Relaxed crystal structures

GdRhTe (F-43m), relaxed in r2SCAN:
{"group": "F-43m", "cell": {"a": 6.544}, "sites": [["Gd", "4a", 0, 0, 0], ["Rh", "4c", 0.25, 0.25, 0.25], ["Te", "4b", 0.5, 0.5, 0.5]]}

GdAuTe2 (P-421m), relaxed in r2SCAN:
{"group": "P-42_1m", "cell": {"a": 6.893, "c": 4.959}, "sites": [["Gd", "2c", 0, 0.5, 0.1785], ["Au", "2a", 0, 0, 0], ["Te", "4e", 0.1993, 0.6993, 0.7057]]}

GdAgTe2 (P-421m), relaxed in r2SCAN:
{"group": "P-42_1m", "cell": {"a": 7.202, "c": 4.706}, "sites": [["Gd", "2c", 0, 0.5, 0.2071], ["Ag", "2a", 0, 0, 0], ["Te", "4e", 0.202, 0.702, 0.7203]]}

Gd7Ni2Te2 (Imm2), relaxed in r2SCAN:
{"group": "Imm2", "cell": {"a": 3.909, "b": 15.857, "c": 9.72}, "sites": [["Gd", "2a", 0, 0, 0], ["Gd", "4d", 0, 0.134, 0.4187], ["Gd", "4d", 0, 0.3155, 0.619], ["Gd", "4d", 0, 0.3488, 0.2621], ["Ni", "4d", 0, 0.2388, 0.9307], ["Te", "2a", 0, 0, 0.6691], ["Te", "2b", 0, 0.5, 0.7624]]}

GdRhTe (Pnma), relaxed in r2SCAN:
{"group": "Pnma", "cell": {"a": 7.407, "b": 4.547, "c": 7.8}, "sites": [["Gd", "4c", 0.007, 0.25, 0.697], ["Rh", "4c", 0.279, 0.25, 0.4269], ["Te", "4c", 0.1981, 0.25, 0.0968]]}
